Relaxed point defects in AgSe6Y4Na3S2 (P2/m)

Each is one defect in a periodic cell, named by the atoms that it adds and removes. Nearby atoms may have rearranged, and its site needn't be the most stable one. Unless it was free, the lattice is the bulk crystal's, which may come from another functional.

Na in place of one Se atom (Ag8Na25S16Se47Y32, charge +1), loosely relaxed in r2SCAN:
128
Lattice="7.1003 -8.209 0.024 7.1003 8.209 0.024 0.0446 0 27.4504" pbc="T T T"
Ag 1.253 0.012 0.623
Ag 8.528 -4.139 0.653
Ag 8.441 4.023 0.673
Na 4.897 -1.729 0.819
Ag 7.548 -0.119 1.362
Se 5.948 -4.118 1.949
Se 2.491 1.984 1.941
Se 9.537 1.969 1.932
Se 5.926 4.067 1.947
Se 2.412 -2.05 1.98
Se 9.535 -2.047 1.959
Se 13.019 -0.03 1.988
Y 7.132 -6.197 3.506
Y 7.178 2.059 3.522
Y 3.577 4.086 3.543
Y 7.08 6.118 3.536
Y 7.23 -2.148 3.648
Y 10.668 -0.028 3.591
Y 10.656 4.027 3.588
Y 3.434 -0.003 3.711
Se 4.772 -2.056 5.101
Se 4.793 1.998 5.115
Se 8.331 -4.184 5.187
Se 11.863 -2.084 5.196
Se 1.144 -0.029 5.192
Se 8.295 -0.015 5.173
Se 11.886 2.027 5.181
Se 8.303 4.076 5.154
Na 5.949 -4.127 7.084
Na 2.388 -2.086 7.091
Na 9.504 -2.064 7.104
Na 5.959 -0.015 7.08
Na 13.009 -0.012 7.131
Na 2.408 2.041 7.096
Na 9.5 2.03 7.093
Na 5.952 4.083 7.081
Se 7.134 -6.17 8.898
Se 3.582 -4.118 8.878
Se 7.134 -2.065 8.893
Se 3.586 -0.013 8.879
Se 10.681 -0.013 8.916
Se 7.134 2.041 8.896
Se 3.584 4.092 8.882
Se 7.131 6.144 8.896
Y 8.311 -4.115 10.536
Y 4.765 -2.065 10.522
Y 1.213 -0.011 10.511
Y 8.311 -0.01 10.538
Y 4.764 2.043 10.523
Y 8.311 4.093 10.537
Y 11.864 -2.066 10.552
Y 11.864 2.045 10.551
S 5.942 -4.113 11.973
S 2.392 -2.061 11.956
S 9.491 -2.063 11.984
S 5.939 -0.01 11.968
S 13.041 -0.009 11.992
S 2.392 2.042 11.957
S 9.491 2.044 11.984
S 5.942 4.093 11.973
Na 7.141 -6.159 13.769
Na 3.592 -4.104 13.757
Na 7.14 -2.052 13.769
Na 3.592 -0.001 13.755
Na 10.693 -0.001 13.78
Na 7.14 2.051 13.77
Na 3.592 4.104 13.756
Na 7.141 6.158 13.768
S 8.323 -4.097 15.518
S 4.768 -2.044 15.511
S 11.87 -2.044 15.536
S 1.224 0.008 15.497
S 8.326 0.008 15.52
S 4.767 2.061 15.51
S 11.869 2.06 15.533
S 8.322 4.114 15.518
Y 5.95 -4.095 16.969
Y 2.394 -2.044 16.961
Y 9.494 -2.044 16.985
Y 5.95 0.011 16.968
Y 13.05 0.011 16.993
Y 2.394 2.063 16.962
Y 9.495 2.065 16.984
Y 5.951 4.112 16.969
Se 7.123 -6.146 18.598
Se 3.581 -4.091 18.585
Se 10.681 -4.09 18.609
Se 7.123 -2.039 18.598
Se 3.578 0.011 18.585
Se 10.679 0.014 18.609
Se 7.126 2.063 18.597
Se 7.123 6.169 18.596
Na 8.302 -4.074 20.431
Na 4.766 -2.021 20.437
Na 1.201 0.025 20.412
Na 8.306 0.032 20.437
Na 4.769 2.08 20.428
Na 8.311 4.131 20.435
Na 11.872 -2.024 20.452
Na 11.869 2.087 20.463
Se 5.97 -4.049 22.346
Se 2.386 -2.022 22.304
Se 9.486 -2.008 22.306
Se 5.958 0.033 22.337
Se 2.375 2.084 22.279
Se 9.483 2.088 22.332
Se 5.979 4.127 22.319
Se 13.042 0.031 22.35
Y 7.098 -6.128 23.947
Y 3.582 -4.074 23.871
Y 10.692 -4.056 23.851
Y 3.571 0.046 23.86
Y 10.66 0.033 23.923
Y 7.157 -1.98 23.975
Y 7.125 2.063 23.984
Y 7.097 6.191 23.956
Se 8.369 -4.081 25.509
Se 4.745 -1.999 25.528
Se 11.783 -2.033 25.549
Se 1.232 0.033 25.49
Se 4.628 2.129 25.518
Se 8.346 4.15 25.53
Se 8.365 0.032 25.586
Se 11.777 2.082 25.559
Ag 5.969 -4.191 26.718
Ag 6.004 0.337 26.7
Ag 12.914 0.02 26.801
Ag 5.88 4.149 26.767

Na in place of one Se atom (Ag8Na25S16Se47Y32, charge +3), loosely relaxed in r2SCAN:
128
Lattice="7.1003 -8.209 0.024 7.1003 8.209 0.024 0.0446 0 27.4504" pbc="T T T"
Ag 9.891 0.004 0.264
Ag 8.498 -4.161 0.689
Ag 0.845 0.012 0.696
Ag 8.507 4.168 0.685
Se 5.932 -4.046 1.973
Se 9.409 -2.019 2.001
Se 2.437 -1.924 1.961
Se 12.816 0.003 2.018
Se 2.438 1.932 1.96
Se 9.409 2.025 2.001
Se 5.933 4.05 1.974
Y 7.032 -6.178 3.526
Y 3.567 -4.09 3.528
Y 3.569 4.097 3.528
Y 7.031 6.183 3.525
Y 10.558 0.004 3.711
Y 7.211 -2.251 3.753
Y 7.209 2.258 3.754
Y 3.284 0.003 3.876
Se 4.748 -2.018 5.132
Se 4.747 2.025 5.132
Se 8.318 -4.216 5.207
Se 11.813 -2.078 5.189
Se 8.148 0.003 5.168
Se 11.814 2.086 5.188
Se 8.318 4.224 5.21
Se 0.993 0.003 5.255
Na 5.922 -4.13 7.205
Na 2.383 -2.056 7.24
Na 9.498 -2.061 7.22
Na 5.931 0.002 7.214
Na 12.976 0.001 7.248
Na 2.381 2.067 7.238
Na 9.496 2.068 7.218
Na 5.92 4.134 7.206
Se 7.114 -6.159 8.942
Se 3.571 -4.104 8.922
Se 7.121 -2.055 8.925
Se 3.571 0.004 8.916
Se 10.661 0.002 8.946
Se 7.121 2.059 8.925
Se 3.571 4.109 8.923
Se 7.114 6.162 8.942
Y 8.3 -4.103 10.59
Y 4.755 -2.054 10.575
Y 11.85 -2.051 10.608
Y 1.201 0.002 10.569
Y 8.3 0.001 10.582
Y 4.755 2.057 10.576
Y 11.85 2.055 10.608
Y 8.3 4.107 10.591
S 5.931 -4.102 12.01
S 2.384 -2.051 11.994
S 9.477 -2.049 12.016
S 5.932 0.001 11.999
S 13.031 0.001 12.033
S 2.384 2.054 11.994
S 9.477 2.052 12.016
S 5.931 4.105 12.01
Na 7.149 -6.158 13.801
Na 3.596 -4.106 13.787
Na 7.148 -2.051 13.799
Na 3.598 -0.001 13.785
Na 10.696 -0.001 13.812
Na 7.149 2.048 13.8
Na 3.596 4.103 13.787
Na 7.149 6.155 13.802
S 8.341 -4.106 15.537
S 4.791 -2.055 15.523
S 11.891 -2.056 15.548
S 1.242 -0.003 15.516
S 8.344 -0.003 15.541
S 4.791 2.049 15.523
S 11.891 2.049 15.548
S 8.341 4.1 15.537
Y 5.968 -4.107 16.97
Y 2.421 -2.058 16.96
Y 9.522 -2.058 16.986
Y 5.969 -0.004 16.971
Y 13.068 -0.004 16.994
Y 2.422 2.051 16.96
Y 9.522 2.051 16.986
Y 5.968 4.1 16.971
Se 7.152 -6.161 18.606
Se 3.603 -4.107 18.6
Se 7.151 -2.056 18.609
Se 3.602 -0.003 18.603
Se 10.703 -0.004 18.624
Se 7.151 2.048 18.609
Se 3.603 4.099 18.6
Se 7.152 6.153 18.607
Na 1.246 -0.004 20.337
Na 8.339 -4.112 20.365
Na 4.797 -2.06 20.367
Na 11.902 -2.062 20.378
Na 8.343 -0.007 20.365
Na 4.798 2.05 20.368
Na 11.903 2.052 20.378
Na 8.34 4.103 20.364
Se 6.002 -4.105 22.348
Se 2.413 -2.058 22.301
Se 9.537 -2.073 22.297
Se 13.151 -0.002 22.337
Se 2.414 2.053 22.301
Se 9.537 2.065 22.297
Se 6.002 4.1 22.349
Se 6.025 -0.003 22.36
Y 3.611 -4.103 23.838
Y 3.602 -0.002 23.789
Y 10.776 -0.004 23.792
Y 3.611 4.098 23.839
Y 7.201 -2.089 23.92
Y 7.202 2.083 23.92
Y 7.146 -6.153 23.958
Y 7.146 6.148 23.958
Se 8.397 -4.116 25.544
Se 11.811 -2.089 25.539
Se 8.548 -0.003 25.51
Se 11.81 2.082 25.539
Se 8.398 4.11 25.542
Se 4.713 -2.058 25.596
Se 1.258 -0.002 25.554
Se 4.714 2.054 25.596
Ag 6.159 -0.003 26.156
Ag 5.952 -4.145 26.776
Ag 12.689 -0.004 26.806
Ag 5.955 4.139 26.778
Na 3.566 -0.002 27.399

Na in place of one Se atom (Ag8Na25S16Se47Y32, charge +2, atomic moments summing to 0.4 μB), relaxed in r2SCAN:
128
Lattice="7.1003 -8.209 0.024 7.1003 8.209 0.024 0.0446 0 27.4504" pbc="T T T"
Ag 8.547 -4.21 0.645
Ag 1.225 0.011 0.623
Ag 8.435 4.091 0.677
Na 4.849 -1.711 0.796
Ag 8.017 -0.085 0.883
Se 9.499 1.994 1.935
Se 5.943 -4.078 1.954
Se 9.495 -2.068 1.958
Se 2.404 -2.026 2.012
Se 12.988 -0.026 1.978
Se 2.49 1.956 1.97
Se 5.919 4.043 1.955
Y 7.101 -6.199 3.503
Y 7.045 6.127 3.536
Y 10.655 -0.027 3.595
Y 7.2 2.113 3.589
Y 10.665 4.048 3.603
Y 3.583 4.068 3.558
Y 7.244 -2.183 3.684
Y 3.361 -0.004 3.797
Se 4.773 -2.047 5.106
Se 8.261 -0.016 5.146
Se 4.788 1.993 5.124
Se 8.32 -4.196 5.19
Se 11.839 -2.084 5.185
Se 1.074 -0.026 5.219
Se 11.865 2.026 5.171
Se 8.297 4.102 5.164
Na 5.936 -4.136 7.132
Na 5.955 -0.015 7.14
Na 9.495 2.026 7.142
Na 5.938 4.083 7.135
Na 2.38 -2.084 7.15
Na 9.504 -2.069 7.15
Na 12.996 -0.014 7.181
Na 2.391 2.027 7.159
Se 7.122 -6.172 8.904
Se 7.128 -2.068 8.894
Se 3.579 -0.016 8.881
Se 10.672 -0.013 8.916
Se 7.127 2.04 8.898
Se 3.578 4.089 8.883
Se 10.676 4.089 8.903
Se 7.12 6.142 8.901
Y 4.756 -2.066 10.538
Y 1.209 -0.013 10.529
Y 4.754 2.041 10.54
Y 8.308 -4.117 10.553
Y 11.853 -2.067 10.568
Y 8.308 -0.012 10.553
Y 11.853 2.043 10.569
Y 8.307 4.093 10.555
S 5.935 -4.113 11.978
S 2.386 -2.063 11.966
S 9.483 -2.063 11.992
S 5.934 -0.011 11.973
S 13.036 -0.011 12
S 2.385 2.04 11.967
S 9.483 2.043 11.993
S 5.935 4.092 11.978
Na 7.143 -6.156 13.779
Na 3.593 -4.102 13.767
Na 7.143 -2.05 13.778
Na 3.594 0.001 13.766
Na 10.693 0.001 13.79
Na 7.143 2.052 13.779
Na 3.594 4.105 13.766
Na 7.143 6.158 13.779
S 8.325 -4.093 15.526
S 4.775 -2.041 15.513
S 11.875 -2.041 15.536
S 1.225 0.011 15.503
S 8.326 0.011 15.525
S 4.774 2.064 15.512
S 11.874 2.064 15.535
S 8.325 4.116 15.526
Y 5.949 -4.093 16.965
Y 2.402 -2.04 16.957
Y 9.503 -2.039 16.98
Y 5.949 0.014 16.964
Y 13.048 0.014 16.989
Y 2.403 2.065 16.958
Y 9.503 2.065 16.979
Y 5.948 4.117 16.965
Se 7.129 -6.143 18.599
Se 3.582 -4.091 18.592
Se 10.682 -4.088 18.616
Se 7.129 -2.037 18.598
Se 3.583 0.014 18.592
Se 10.681 0.015 18.615
Se 7.13 2.068 18.597
Se 7.129 6.171 18.599
Na 8.305 -4.076 20.397
Na 4.769 -2.024 20.404
Na 11.873 -2.023 20.416
Na 1.21 0.023 20.381
Na 8.307 0.034 20.396
Na 4.771 2.08 20.398
Na 11.87 2.083 20.424
Na 8.314 4.131 20.405
Se 5.967 -4.052 22.345
Se 2.391 -2.023 22.313
Se 9.487 -2.001 22.311
Se 13.062 0.03 22.342
Se 2.375 2.09 22.284
Se 9.48 2.073 22.336
Se 5.976 4.133 22.319
Se 5.969 0.035 22.353
Y 10.691 -4.053 23.844
Y 3.564 0.058 23.844
Y 7.101 -6.125 23.944
Y 7.155 -2.006 23.946
Y 10.71 0.029 23.89
Y 10.675 4.118 23.875
Y 7.118 2.1 23.958
Y 7.101 6.19 23.955
Se 8.373 -4.075 25.515
Se 4.734 -2.022 25.534
Se 1.239 0.035 25.496
Se 4.624 2.138 25.546
Se 8.352 4.15 25.538
Se 11.78 -2.03 25.554
Se 8.405 0.03 25.616
Se 11.773 2.08 25.56
Ag 5.996 0.216 26.459
Ag 5.983 -4.209 26.722
Ag 12.918 0.026 26.783
Ag 5.889 4.164 26.767

Na in place of one Y atom (Ag8Na25S16Se48Y31, charge -2), loosely relaxed in r2SCAN:
128
Lattice="7.1003 -8.209 0.024 7.1003 8.209 0.024 0.0446 0 27.4504" pbc="T T T"
Ag 8.43 -4.144 0.729
Ag 1.33 -0.003 0.699
Ag 8.432 4.132 0.728
Ag 8.344 -0.005 0.769
Se 2.472 -2.063 1.897
Se 2.472 2.054 1.897
Se 5.938 -4.127 1.969
Se 9.583 -2.065 1.954
Se 5.931 -0.006 1.969
Se 13.026 -0.005 1.981
Se 9.583 2.054 1.954
Se 5.938 4.115 1.969
Y 7.236 -6.199 3.511
Y 7.116 -2.038 3.506
Y 7.116 2.026 3.505
Y 7.236 6.19 3.513
Y 3.59 -4.034 3.554
Y 10.675 -0.005 3.576
Y 3.589 4.025 3.553
Na 3.597 -0.001 3.688
Se 8.326 -4.119 5.17
Se 4.858 -2.149 5.23
Se 11.868 -2.054 5.167
Se 1.116 -0.004 5.212
Se 8.314 -0.003 5.182
Se 11.869 2.045 5.167
Se 4.858 2.144 5.23
Se 8.326 4.108 5.169
Na 5.968 -4.147 6.942
Na 9.5 -2.066 6.945
Na 2.441 -2.015 6.871
Na 5.905 -0.001 6.894
Na 2.442 2.003 6.87
Na 9.506 2.062 6.947
Na 5.967 4.139 6.943
Na 13.016 -0.003 6.963
Se 7.141 -6.158 8.929
Se 3.586 -4.11 8.915
Se 7.143 -2.052 8.929
Se 3.589 -0.002 8.915
Se 10.685 -0.002 8.937
Se 7.144 2.049 8.929
Se 3.586 4.109 8.915
Se 7.141 6.154 8.928
Y 8.317 -4.107 10.513
Y 4.766 -2.056 10.495
Y 11.869 -2.055 10.527
Y 1.218 -0.002 10.487
Y 8.314 -0.001 10.515
Y 4.766 2.053 10.495
Y 11.868 2.052 10.527
Y 8.318 4.103 10.514
S 5.943 -4.104 11.995
S 2.396 -2.053 11.983
S 9.494 -2.053 12.009
S 5.941 -0.002 11.991
S 13.045 -0.002 12.018
S 2.395 2.05 11.982
S 9.494 2.049 12.009
S 5.943 4.1 11.995
Na 7.126 -6.158 13.72
Na 3.574 -4.106 13.708
Na 7.122 -2.052 13.722
Na 3.575 -0.001 13.707
Na 10.674 -0.001 13.731
Na 7.122 2.05 13.721
Na 3.573 4.103 13.708
Na 7.127 6.155 13.719
S 8.307 -4.106 15.538
S 4.752 -2.053 15.528
S 1.206 -0.001 15.513
S 8.306 0 15.538
S 4.753 2.052 15.529
S 8.307 4.104 15.538
S 11.854 -2.053 15.552
S 11.854 2.052 15.553
Y 5.934 -4.103 16.976
Y 2.378 -2.052 16.966
Y 9.477 -2.052 16.99
Y 5.933 -0.001 16.976
Y 13.034 -0.001 17
Y 2.378 2.051 16.966
Y 9.478 2.052 16.99
Y 5.934 4.104 16.976
Se 7.105 -6.157 18.6
Se 10.66 -4.105 18.608
Se 7.106 -2.052 18.601
Se 3.56 0 18.585
Se 10.66 0 18.608
Se 7.106 2.051 18.601
Se 10.66 4.104 18.608
Se 7.106 6.156 18.6
Na 8.29 -4.104 20.501
Na 4.739 -2.053 20.494
Na 11.84 -2.052 20.518
Na 1.19 0 20.476
Na 8.29 0 20.502
Na 4.74 2.052 20.494
Na 11.84 2.052 20.519
Na 8.29 4.104 20.501
Se 5.929 -4.103 22.316
Se 2.359 -2.052 22.294
Se 9.46 -2.053 22.318
Se 5.928 0 22.317
Se 13.031 -0.001 22.34
Se 2.359 2.051 22.294
Se 9.46 2.053 22.318
Se 5.929 4.103 22.316
Y 10.654 -4.106 23.942
Y 3.555 0 23.922
Y 10.653 0 23.943
Y 10.655 4.105 23.943
Y 7.085 -6.155 23.992
Y 7.087 -2.049 23.996
Y 7.087 2.048 23.996
Y 7.085 6.155 23.992
Se 8.309 -4.102 25.517
Se 4.672 -2.054 25.521
Se 11.775 -2.055 25.549
Se 1.209 -0.001 25.491
Se 8.316 -0.001 25.526
Se 4.672 2.052 25.521
Se 11.775 2.054 25.55
Se 8.309 4.101 25.516
Ag 5.828 -4.096 26.845
Ag 5.83 4.097 26.845
Ag 5.805 0 26.858
Ag 12.932 0 26.856

Na in place of one Y atom (Ag8Na25S16Se48Y31, charge -1, atomic moments summing to 0.7 μB), relaxed in r2SCAN:
128
Lattice="7.1003 -8.209 0.024 7.1003 8.209 0.024 0.0446 0 27.4504" pbc="T T T"
Ag 8.431 -4.151 0.729
Ag 1.329 -0.003 0.708
Ag 8.432 4.139 0.728
Ag 8.343 -0.004 0.752
Se 2.491 -2.066 1.887
Se 9.58 -2.055 1.928
Se 5.937 -0.004 1.947
Se 9.581 2.046 1.929
Se 2.492 2.057 1.889
Se 5.948 -4.143 1.952
Se 13.039 -0.004 1.971
Se 5.948 4.135 1.952
Y 7.227 -6.211 3.532
Y 7.123 -2.053 3.514
Y 7.123 2.045 3.514
Y 7.227 6.202 3.533
Y 3.596 -4.049 3.569
Y 10.686 -0.004 3.579
Y 3.596 4.042 3.569
Na 3.595 -0.004 3.708
Se 8.325 -4.117 5.165
Se 4.857 -2.154 5.214
Se 11.871 -2.049 5.16
Se 1.117 -0.003 5.22
Se 8.311 -0.003 5.162
Se 11.87 2.042 5.16
Se 4.857 2.148 5.214
Se 8.326 4.108 5.166
Na 2.436 -2.015 6.933
Na 5.904 -0.001 6.949
Na 2.437 2.008 6.933
Na 5.947 -4.14 7.001
Na 9.5 -2.066 7.001
Na 13.02 -0.003 7.017
Na 9.503 2.059 7.004
Na 5.948 4.134 7
Se 7.139 -6.157 8.914
Se 3.58 -4.109 8.906
Se 7.14 -2.053 8.913
Se 3.586 -0.002 8.905
Se 10.682 -0.003 8.924
Se 7.14 2.05 8.913
Se 3.58 4.106 8.905
Se 7.139 6.153 8.914
Y 8.311 -4.105 10.514
Y 4.765 -2.056 10.497
Y 11.866 -2.056 10.526
Y 1.211 -0.002 10.488
Y 8.308 -0.002 10.514
Y 4.765 2.052 10.497
Y 11.866 2.052 10.526
Y 8.311 4.101 10.514
S 5.937 -4.104 11.978
S 2.391 -2.054 11.963
S 9.49 -2.053 11.991
S 5.936 -0.002 11.976
S 13.039 -0.002 12.001
S 9.49 2.049 11.99
S 2.391 2.05 11.963
S 5.938 4.101 11.978
Na 7.121 -6.158 13.727
Na 7.118 -2.052 13.729
Na 3.569 -0.001 13.714
Na 10.669 -0.001 13.74
Na 7.118 2.05 13.728
Na 3.57 4.103 13.716
Na 10.67 4.103 13.74
Na 7.121 6.155 13.727
S 8.309 -4.105 15.531
S 4.754 -2.053 15.524
S 11.856 -2.053 15.547
S 1.208 -0.001 15.506
S 8.308 -0.001 15.532
S 4.755 2.051 15.524
S 11.856 2.051 15.547
S 8.309 4.104 15.531
Y 5.938 -4.105 16.976
Y 2.379 -2.052 16.966
Y 9.48 -2.053 16.989
Y 5.938 -0.001 16.976
Y 13.039 -0.001 17
Y 2.379 2.051 16.966
Y 9.48 2.052 16.989
Y 5.938 4.104 16.976
Se 7.107 -6.157 18.604
Se 10.664 -4.105 18.612
Se 7.108 -2.053 18.605
Se 3.564 -0.001 18.588
Se 10.664 0 18.612
Se 7.107 2.052 18.604
Se 10.664 4.104 18.612
Se 7.107 6.156 18.604
Na 8.288 -4.105 20.479
Na 4.738 -2.053 20.477
Na 11.839 -2.052 20.5
Na 1.189 0 20.455
Na 8.289 0 20.48
Na 4.738 2.052 20.477
Na 11.839 2.052 20.501
Na 8.289 4.104 20.479
Se 5.934 -4.105 22.327
Se 2.356 -2.053 22.303
Se 9.458 -2.053 22.326
Se 5.932 -0.001 22.328
Se 2.356 2.052 22.302
Se 9.458 2.052 22.326
Se 5.934 4.104 22.327
Se 13.035 -0.001 22.351
Y 10.656 -4.106 23.934
Y 3.555 0 23.914
Y 10.658 -0.001 23.933
Y 10.656 4.104 23.934
Y 7.084 -6.158 23.995
Y 7.084 -2.051 23.993
Y 7.084 2.05 23.993
Y 7.084 6.157 23.994
Se 8.313 -4.102 25.53
Se 4.669 -2.054 25.529
Se 1.215 -0.001 25.507
Se 8.318 -0.001 25.535
Se 4.669 2.053 25.529
Se 8.313 4.101 25.529
Se 11.768 -2.053 25.557
Se 11.769 2.052 25.557
Ag 5.836 -4.101 26.814
Ag 5.815 0 26.823
Ag 12.939 -0.001 26.831
Ag 5.836 4.101 26.814

Ag in place of one S atom (Ag9Na24S15Se48Y32, charge +1), loosely relaxed in r2SCAN:
128
Lattice="7.1003 -8.209 0.024 7.1003 8.209 0.024 0.0446 0 27.4504" pbc="T T T"
Ag 8.423 -4.105 0.682
Ag 1.324 0 0.66
Ag 8.424 0 0.683
Ag 8.423 4.105 0.683
Se 2.49 -2.053 1.918
Se 9.587 -2.053 1.941
Se 2.49 2.053 1.918
Se 9.588 2.053 1.941
Se 5.938 -4.106 1.956
Se 5.94 0 1.957
Se 13.04 0 1.98
Se 5.938 4.106 1.956
Y 7.173 -6.156 3.488
Y 3.595 -4.104 3.549
Y 7.171 -2.056 3.487
Y 3.596 0 3.548
Y 7.171 2.056 3.487
Y 3.595 4.104 3.549
Y 7.173 6.156 3.488
Y 10.695 0 3.569
Se 1.22 0 5.134
Se 8.317 -4.103 5.159
Se 4.797 -2.052 5.161
Se 11.896 -2.05 5.177
Se 8.312 0 5.153
Se 4.797 2.052 5.162
Se 11.896 2.05 5.177
Se 8.317 4.103 5.159
Na 2.4 -2.05 6.94
Na 9.493 -2.037 6.945
Na 9.495 2.037 6.944
Na 2.4 2.05 6.941
Na 5.966 -4.118 6.965
Na 5.956 -0.001 6.982
Na 13.082 0 6.986
Na 5.967 4.118 6.966
Se 7.147 -6.15 8.896
Se 10.654 -4.048 8.865
Se 7.114 -2.027 8.92
Se 3.603 0 8.905
Se 10.739 0 8.861
Se 7.115 2.028 8.92
Se 10.653 4.049 8.865
Se 7.147 6.152 8.895
Y 4.679 -2.171 10.395
Y 8.455 0 10.414
Y 4.679 2.173 10.396
Y 8.291 -4.079 10.514
Y 11.894 -2.034 10.532
Y 1.221 0 10.487
Y 11.893 2.034 10.531
Y 8.289 4.082 10.513
S 5.92 -4.094 11.944
S 2.4 -2.067 11.937
S 2.399 2.067 11.936
S 5.921 4.094 11.947
S 9.49 -2.029 11.957
S 13.047 0.001 11.99
S 9.492 2.032 11.955
Ag 5.937 -0.002 12.206
Na 7.11 -6.169 13.79
Na 3.589 -4.092 13.768
Na 10.659 0.003 13.795
Na 3.587 4.094 13.768
Na 7.115 6.173 13.791
Na 7.226 -2.219 13.876
Na 3.376 0.005 13.858
Na 7.224 2.219 13.874
S 8.317 -4.132 15.543
S 11.85 -2.052 15.541
S 4.759 -2.042 15.494
S 1.18 0.002 15.53
S 8.295 -0.001 15.508
S 4.761 2.045 15.492
S 11.851 2.053 15.541
S 8.316 4.132 15.542
Y 5.925 -4.107 16.999
Y 9.485 -2.053 17.013
Y 2.388 -2.049 17.001
Y 5.931 0.001 16.981
Y 13.015 0 17.028
Y 2.389 2.051 17.001
Y 9.484 2.055 17.011
Y 5.925 4.109 17
Se 7.107 -6.156 18.607
Se 10.66 -4.103 18.624
Se 7.106 -2.05 18.596
Se 3.566 0.001 18.593
Se 10.65 0.001 18.62
Se 7.106 2.051 18.596
Se 10.661 4.104 18.623
Se 7.107 6.158 18.608
Na 8.284 -4.103 20.503
Na 11.839 -2.051 20.52
Na 4.738 -2.048 20.494
Na 1.186 0.001 20.48
Na 8.283 0 20.5
Na 4.738 2.049 20.494
Na 11.84 2.051 20.52
Na 8.284 4.104 20.503
Se 5.924 -4.103 22.336
Se 2.35 -2.052 22.314
Se 9.45 -2.051 22.338
Se 5.928 0 22.338
Se 2.35 2.053 22.314
Se 9.45 2.052 22.338
Se 5.924 4.104 22.336
Se 13.026 0 22.361
Y 10.65 -4.104 23.935
Y 3.551 0 23.911
Y 10.651 0 23.936
Y 10.65 4.104 23.936
Y 7.071 -6.156 23.992
Y 7.07 -2.053 23.993
Y 7.07 2.053 23.993
Y 7.07 6.156 23.992
Se 8.305 -4.105 25.531
Se 1.206 0 25.508
Se 8.304 0 25.531
Se 8.305 4.105 25.531
Se 4.655 -2.052 25.551
Se 11.755 -2.052 25.575
Se 4.654 2.052 25.551
Se 11.756 2.052 25.575
Ag 5.826 -4.104 26.794
Ag 5.825 0 26.796
Ag 12.927 0 26.819
Ag 5.826 4.104 26.795

Ag in place of one Se atom (Ag9Na24S16Se47Y32, charge +1), loosely relaxed in r2SCAN:
128
Lattice="7.1003 -8.209 0.024 7.1003 8.209 0.024 0.0446 0 27.4504" pbc="T T T"
Ag 1.297 0 0.631
Ag 8.517 -4.139 0.65
Ag 8.471 4.041 0.671
Ag 7.756 -0.13 1.1
Ag 5.276 -1.414 1.367
Se 2.554 -2.066 1.849
Se 5.982 -4.139 1.945
Se 9.526 1.936 1.892
Se 2.531 2.004 1.91
Se 5.969 4.051 1.935
Se 9.561 -2.063 1.955
Se 13.049 -0.023 1.967
Y 7.187 -6.213 3.497
Y 7.229 2.071 3.522
Y 10.708 4.034 3.532
Y 3.621 4.079 3.523
Y 7.155 6.134 3.469
Y 7.258 -2.144 3.622
Y 3.543 -0.024 3.593
Y 10.696 -0.037 3.577
Se 4.803 -2.081 5.096
Se 1.235 -0.048 5.121
Se 8.301 -0.016 5.149
Se 4.841 1.983 5.073
Se 8.34 4.075 5.11
Se 8.364 -4.175 5.171
Se 11.923 -2.086 5.156
Se 11.909 2.026 5.15
Na 5.953 -4.127 7.074
Na 2.425 -2.074 7.061
Na 9.521 -2.067 7.089
Na 5.964 -0.016 7.073
Na 13.057 -0.022 7.096
Na 2.433 2.031 7.071
Na 9.52 2.037 7.082
Na 5.968 4.093 7.066
Se 7.142 -6.168 8.883
Se 3.589 -4.113 8.869
Se 7.139 -2.062 8.884
Se 3.592 -0.01 8.869
Se 10.69 -0.009 8.892
Se 7.141 2.046 8.883
Se 3.595 4.096 8.868
Se 7.144 6.147 8.883
Y 8.323 -4.113 10.523
Y 4.768 -2.061 10.516
Y 11.868 -2.059 10.537
Y 1.221 -0.008 10.503
Y 8.321 -0.006 10.524
Y 4.769 2.046 10.514
Y 11.866 2.044 10.538
Y 8.321 4.097 10.526
S 2.396 -2.059 11.944
S 2.397 2.046 11.942
S 5.95 -4.113 11.953
S 9.496 -2.059 11.965
S 5.949 -0.006 11.952
S 13.047 -0.007 11.978
S 9.495 2.046 11.967
S 5.949 4.1 11.954
Na 7.135 -6.158 13.768
Na 3.581 -4.105 13.754
Na 7.133 -2.053 13.768
Na 3.58 -0.001 13.754
Na 10.679 -0.002 13.779
Na 7.132 2.051 13.768
Na 3.581 4.104 13.754
Na 7.133 6.157 13.769
S 8.309 -4.101 15.529
S 4.757 -2.048 15.513
S 11.858 -2.049 15.539
S 1.209 0.004 15.506
S 8.309 0.004 15.528
S 4.757 2.056 15.514
S 11.858 2.057 15.537
S 8.308 4.108 15.528
Y 5.93 -4.1 16.977
Y 2.384 -2.049 16.967
Y 9.483 -2.047 16.991
Y 5.932 0.004 16.975
Y 13.031 0.005 17
Y 2.384 2.058 16.969
Y 9.485 2.057 16.991
Y 5.93 4.108 16.979
Se 7.106 -6.152 18.601
Se 10.658 -4.097 18.618
Se 7.107 -2.048 18.602
Se 3.561 0.004 18.59
Se 10.659 0.005 18.616
Se 7.109 2.054 18.603
Se 10.659 4.109 18.618
Se 7.108 6.162 18.601
Na 4.739 -2.038 20.45
Na 1.176 0.01 20.424
Na 4.737 2.06 20.441
Na 8.275 -4.09 20.453
Na 11.837 -2.037 20.472
Na 8.283 0.013 20.457
Na 11.835 2.065 20.477
Na 8.285 4.112 20.454
Se 2.348 -2.023 22.318
Se 9.431 -1.998 22.349
Se 2.339 2.078 22.302
Se 5.933 4.119 22.338
Se 5.926 -4.051 22.363
Se 5.924 0.03 22.355
Se 12.998 0.031 22.375
Se 9.444 2.079 22.362
Y 10.641 -4.051 23.878
Y 3.541 0.039 23.89
Y 10.649 4.141 23.93
Y 7.058 -6.123 23.97
Y 7.082 -1.985 24.028
Y 10.62 0.037 23.977
Y 7.077 2.062 24.016
Y 7.057 6.189 23.969
Se 8.315 -4.08 25.523
Se 1.197 0.033 25.495
Se 4.597 2.14 25.524
Se 8.304 4.149 25.532
Se 4.645 -1.99 25.602
Se 11.747 -2.031 25.577
Se 11.758 2.1 25.596
Se 8.304 0.043 25.668
Ag 5.807 0.2 26.715
Ag 5.873 -4.052 26.754
Ag 12.915 0.024 26.787
Ag 5.853 4.14 26.762
